Relaxed structures from a DFT study of CH3CH2CH3 adsorbed on Sc/Si-terminated ScSi(010) (axes c < a < b)

They can include metastable forms and reference structures, such as a clean host or a free molecule. Learned potentials proposed many of the starting structures, and made any amorphous part.

A slab (C3H8Sc32Si32), relaxed in rev-vdW-DF2 with the first 32 atoms held:
75
Lattice="10.8048 0 0 -0.896 10.7675 0 0 0 25" pbc="T T F"
Sc 0.619 0.673 6
Sc 6.022 0.673 6
Sc 3.096 3.365 6
Sc 8.499 3.365 6
Sc 0.171 6.057 6
Sc 5.574 6.057 6
Sc 2.648 8.749 6
Sc 8.051 8.749 6
Si 3.321 0.673 6.562
Si 8.723 0.673 6.562
Si 0.395 3.365 6.562
Si 5.798 3.365 6.562
Si 2.873 6.057 6.562
Si 8.275 6.057 6.562
Si -0.053 8.749 6.562
Si 5.35 8.749 6.562
Si 4.559 2.019 8.182
Si 9.961 2.019 8.182
Si 1.634 4.711 8.182
Si 7.036 4.711 8.182
Si 4.111 7.403 8.182
Si 9.514 7.403 8.182
Si 1.186 10.095 8.182
Si 6.588 10.095 8.182
Sc 1.858 2.019 8.744
Sc 7.26 2.019 8.744
Sc 4.335 4.711 8.744
Sc 9.738 4.711 8.744
Sc 1.41 7.403 8.744
Sc 6.812 7.403 8.744
Sc 3.887 10.095 8.744
Sc 9.289 10.095 8.744
Sc 4.561 2.021 10.942
Sc 9.961 2.019 10.938
Sc 1.634 4.71 10.942
Sc 7.037 4.711 10.938
Sc 4.112 7.402 10.938
Sc 9.512 7.401 10.942
Sc 1.186 10.094 10.943
Sc 6.588 10.094 10.942
Si 1.858 2.017 11.497
Si 7.258 2.017 11.495
Si 4.334 4.708 11.495
Si 9.739 4.713 11.495
Si 1.41 7.404 11.497
Si 6.815 7.404 11.495
Si 3.885 10.094 11.497
Si 9.292 10.094 11.497
Si 0.612 0.68 13.144
Si 2.656 8.741 13.143
Si 6.017 0.671 13.162
Si 3.095 3.36 13.162
Si 8.497 3.367 13.157
Si 0.173 6.061 13.162
Si 5.576 6.054 13.157
Si 8.056 8.75 13.162
Sc 3.317 0.669 13.603
Sc 8.72 0.678 13.569
Sc 0.39 3.368 13.569
Sc 5.798 3.364 13.574
Sc 2.878 6.053 13.569
Sc 8.275 6.057 13.574
Sc 5.354 8.743 13.569
Sc -0.049 8.752 13.603
H 2.302 0.919 15.79
H 0.968 8.494 15.784
H -0.385 9.738 15.789
H 2.76 10.443 15.786
C 2.953 0.267 16.413
C 0.319 9.144 16.411
H 3.561 0.928 17.046
H -0.289 8.481 17.044
C 1.189 10.087 17.246
H 1.84 9.489 17.904
H 0.541 10.683 17.91

A slab (C3H8Sc32Si32), relaxed in rev-vdW-DF2 with the first 32 atoms held:
75
Lattice="10.8048 0 0 -0.896 10.7675 0 0 0 25" pbc="T T F"
Sc 0.619 0.673 6
Sc 6.022 0.673 6
Sc 3.096 3.365 6
Sc 8.499 3.365 6
Sc 0.171 6.057 6
Sc 5.574 6.057 6
Sc 2.648 8.749 6
Sc 8.051 8.749 6
Si 3.321 0.673 6.562
Si 8.723 0.673 6.562
Si 0.395 3.365 6.562
Si 5.798 3.365 6.562
Si 2.873 6.057 6.562
Si 8.275 6.057 6.562
Si -0.053 8.749 6.562
Si 5.35 8.749 6.562
Si 4.559 2.019 8.182
Si 9.961 2.019 8.182
Si 1.634 4.711 8.182
Si 7.036 4.711 8.182
Si 4.111 7.403 8.182
Si 9.514 7.403 8.182
Si 1.186 10.095 8.182
Si 6.588 10.095 8.182
Sc 1.858 2.019 8.744
Sc 7.26 2.019 8.744
Sc 4.335 4.711 8.744
Sc 9.738 4.711 8.744
Sc 1.41 7.403 8.744
Sc 6.812 7.403 8.744
Sc 3.887 10.095 8.744
Sc 9.289 10.095 8.744
Sc 4.566 2.019 10.94
Sc 9.965 2.019 10.938
Sc 1.634 4.717 10.94
Sc 7.037 4.704 10.94
Sc 4.104 7.402 10.94
Sc 9.51 7.402 10.938
Sc 1.187 10.098 10.938
Sc 6.588 10.091 10.938
Si 1.86 2.02 11.491
Si 7.268 2.012 11.505
Si 4.335 4.711 11.492
Si 9.738 4.71 11.498
Si 1.402 7.409 11.505
Si 6.811 7.401 11.491
Si 3.887 10.094 11.497
Si 9.29 10.094 11.497
Si 0.627 0.681 13.142
Si 8.044 8.741 13.142
Si 6.029 0.67 13.165
Si 3.099 3.367 13.156
Si 8.502 3.357 13.165
Si 0.168 6.064 13.165
Si 5.571 6.054 13.156
Si 2.641 8.751 13.164
Sc 3.327 0.679 13.566
Sc 8.738 0.659 13.606
Sc 0.401 3.371 13.566
Sc 5.796 3.366 13.574
Sc 8.269 6.05 13.566
Sc 2.874 6.055 13.573
Sc 5.344 8.742 13.566
Sc -0.067 8.761 13.606
H 9.839 0.884 15.845
H 9.64 8.534 15.845
H 0.07 9.868 15.843
H 7.708 10.317 15.851
C 9.247 0.196 16.483
C -0.569 9.222 16.479
H 8.588 0.808 17.114
H 0.093 8.61 17.107
C 9.296 10.094 17.317
H 8.7 9.447 17.982
H 9.897 10.742 17.977

A slab (C3H8Sc32Si32), relaxed in rev-vdW-DF2 with the first 32 atoms held:
75
Lattice="10.8048 0 0 -0.896 10.7675 0 0 0 25" pbc="T T F"
Sc 0.619 0.673 6
Sc 6.022 0.673 6
Sc 3.096 3.365 6
Sc 8.499 3.365 6
Sc 0.171 6.057 6
Sc 5.574 6.057 6
Sc 2.648 8.749 6
Sc 8.051 8.749 6
Si 3.321 0.673 6.562
Si 8.723 0.673 6.562
Si 0.395 3.365 6.562
Si 5.798 3.365 6.562
Si 2.873 6.057 6.562
Si 8.275 6.057 6.562
Si -0.053 8.749 6.562
Si 5.35 8.749 6.562
Si 4.559 2.019 8.182
Si 9.961 2.019 8.182
Si 1.634 4.711 8.182
Si 7.036 4.711 8.182
Si 4.111 7.403 8.182
Si 9.514 7.403 8.182
Si 1.186 10.095 8.182
Si 6.588 10.095 8.182
Sc 1.858 2.019 8.744
Sc 7.26 2.019 8.744
Sc 4.335 4.711 8.744
Sc 9.738 4.711 8.744
Sc 1.41 7.403 8.744
Sc 6.812 7.403 8.744
Sc 3.887 10.095 8.744
Sc 9.289 10.095 8.744
Sc 4.56 2.019 10.94
Sc 9.964 2.021 10.939
Sc 1.632 4.709 10.939
Sc 7.035 4.712 10.94
Sc 4.11 7.401 10.941
Sc 9.513 7.404 10.94
Sc 1.187 10.094 10.941
Sc 6.59 10.096 10.941
Si 1.859 2.018 11.494
Si 7.26 2.018 11.495
Si 4.336 4.712 11.495
Si 9.737 4.712 11.494
Si 1.411 7.404 11.496
Si 6.812 7.404 11.5
Si 3.889 10.094 11.5
Si 9.289 10.094 11.496
Si 0.619 0.673 13.158
Si 6.022 0.675 13.157
Si 3.097 3.365 13.157
Si 8.499 3.365 13.157
Si 0.172 6.057 13.158
Si 5.574 6.055 13.158
Si 2.648 8.748 13.158
Si 8.053 8.749 13.157
Sc 3.318 0.676 13.57
Sc 8.726 0.677 13.568
Sc 0.396 3.365 13.575
Sc 5.798 3.365 13.574
Sc 2.87 6.053 13.569
Sc 8.278 6.055 13.57
Sc -0.052 8.749 13.574
Sc 5.35 8.749 13.602
H 5.992 8.089 15.733
H 4.745 9.437 15.736
C 5.377 8.77 16.371
H 6.989 10.233 16.526
H 3.772 7.31 16.599
C 4.45 7.91 17.225
C 6.326 9.647 17.182
H 6.964 9.033 17.836
H 5.765 10.351 17.814
H 5.029 7.22 17.857
H 3.83 8.538 17.883

A slab (C3H8Sc32Si32), relaxed in rev-vdW-DF2 with the first 32 atoms held:
75
Lattice="10.8048 0 0 -0.896 10.7675 0 0 0 25" pbc="T T F"
Sc 0.619 0.673 6
Sc 6.022 0.673 6
Sc 3.096 3.365 6
Sc 8.499 3.365 6
Sc 0.171 6.057 6
Sc 5.574 6.057 6
Sc 2.648 8.749 6
Sc 8.051 8.749 6
Si 3.321 0.673 6.562
Si 8.723 0.673 6.562
Si 0.395 3.365 6.562
Si 5.798 3.365 6.562
Si 2.873 6.057 6.562
Si 8.275 6.057 6.562
Si -0.053 8.749 6.562
Si 5.35 8.749 6.562
Si 4.559 2.019 8.182
Si 9.961 2.019 8.182
Si 1.634 4.711 8.182
Si 7.036 4.711 8.182
Si 4.111 7.403 8.182
Si 9.514 7.403 8.182
Si 1.186 10.095 8.182
Si 6.588 10.095 8.182
Sc 1.858 2.019 8.744
Sc 7.26 2.019 8.744
Sc 4.335 4.711 8.744
Sc 9.738 4.711 8.744
Sc 1.41 7.403 8.744
Sc 6.812 7.403 8.744
Sc 3.887 10.095 8.744
Sc 9.289 10.095 8.744
Sc 4.56 2.018 10.94
Sc 9.963 2.021 10.939
Sc 1.633 4.709 10.94
Sc 7.036 4.711 10.941
Sc 4.11 7.401 10.942
Sc 9.513 7.403 10.939
Sc 1.186 10.094 10.941
Sc 6.589 10.095 10.941
Si 1.859 2.018 11.495
Si 7.259 2.018 11.495
Si 4.336 4.712 11.497
Si 9.737 4.711 11.495
Si 1.411 7.403 11.497
Si 6.811 7.404 11.498
Si 3.888 10.094 11.499
Si 9.288 10.093 11.495
Si 0.618 0.672 13.159
Si 6.02 0.676 13.154
Si 3.096 3.365 13.158
Si 8.499 3.364 13.158
Si 0.172 6.056 13.158
Si 5.574 6.057 13.159
Si 2.649 8.748 13.16
Si 8.054 8.746 13.151
Sc 3.318 0.676 13.57
Sc 8.725 0.675 13.568
Sc 0.395 3.364 13.575
Sc 5.797 3.365 13.573
Sc 2.871 6.055 13.573
Sc 8.278 6.055 13.569
Sc -0.053 8.747 13.573
Sc 5.349 8.748 13.601
H 6.08 8.128 15.756
H 4.86 9.511 15.844
H 7.166 10.424 16.012
C 5.647 8.941 16.383
H 8.353 8.392 16.846
C 6.758 9.863 16.877
H 5.139 8.428 17.213
C 7.892 9.1 17.554
H 6.337 10.622 17.556
H 8.679 9.779 17.911
H 7.522 8.523 18.416

A slab (C3H8Sc32Si32), relaxed in rev-vdW-DF2 with the first 32 atoms held:
75
Lattice="10.8048 0 0 -0.896 10.7675 0 0 0 25" pbc="T T F"
Sc 0.619 0.673 6
Sc 6.022 0.673 6
Sc 3.096 3.365 6
Sc 8.499 3.365 6
Sc 0.171 6.057 6
Sc 5.574 6.057 6
Sc 2.648 8.749 6
Sc 8.051 8.749 6
Si 3.321 0.673 6.562
Si 8.723 0.673 6.562
Si 0.395 3.365 6.562
Si 5.798 3.365 6.562
Si 2.873 6.057 6.562
Si 8.275 6.057 6.562
Si -0.053 8.749 6.562
Si 5.35 8.749 6.562
Si 4.559 2.019 8.182
Si 9.961 2.019 8.182
Si 1.634 4.711 8.182
Si 7.036 4.711 8.182
Si 4.111 7.403 8.182
Si 9.514 7.403 8.182
Si 1.186 10.095 8.182
Si 6.588 10.095 8.182
Sc 1.858 2.019 8.744
Sc 7.26 2.019 8.744
Sc 4.335 4.711 8.744
Sc 9.738 4.711 8.744
Sc 1.41 7.403 8.744
Sc 6.812 7.403 8.744
Sc 3.887 10.095 8.744
Sc 9.289 10.095 8.744
Sc 4.558 2.017 10.941
Sc 9.961 2.02 10.941
Sc 1.634 4.71 10.941
Sc 7.038 4.712 10.941
Sc 4.112 7.402 10.94
Sc 9.515 7.404 10.939
Sc 1.184 10.092 10.939
Sc 6.587 10.095 10.94
Si 1.859 2.02 11.496
Si 7.259 2.02 11.5
Si 4.336 4.709 11.5
Si 9.736 4.71 11.496
Si 1.411 7.401 11.495
Si 6.812 7.402 11.495
Si 3.888 10.095 11.495
Si 9.288 10.096 11.495
Si 0.62 0.673 13.158
Si 6.021 0.67 13.157
Si 3.095 3.364 13.158
Si 8.5 3.365 13.159
Si 0.171 6.057 13.158
Si 5.574 6.059 13.157
Si 2.648 8.748 13.157
Si 8.051 8.749 13.157
Sc 3.318 0.669 13.568
Sc 8.725 0.67 13.57
Sc 0.395 3.365 13.574
Sc 5.798 3.364 13.602
Sc 2.87 6.059 13.57
Sc 8.277 6.061 13.568
Sc -0.053 8.748 13.575
Sc 5.35 8.748 13.574
H 6.298 2.594 15.737
H 5.292 4.129 15.737
C 5.795 3.361 16.374
H 3.951 2.208 16.562
H 7.637 4.513 16.569
C 4.724 2.659 17.205
C 6.864 4.061 17.208
H 5.167 1.863 17.822
H 6.419 4.855 17.827
H 7.364 3.346 17.88
H 4.222 3.372 17.877
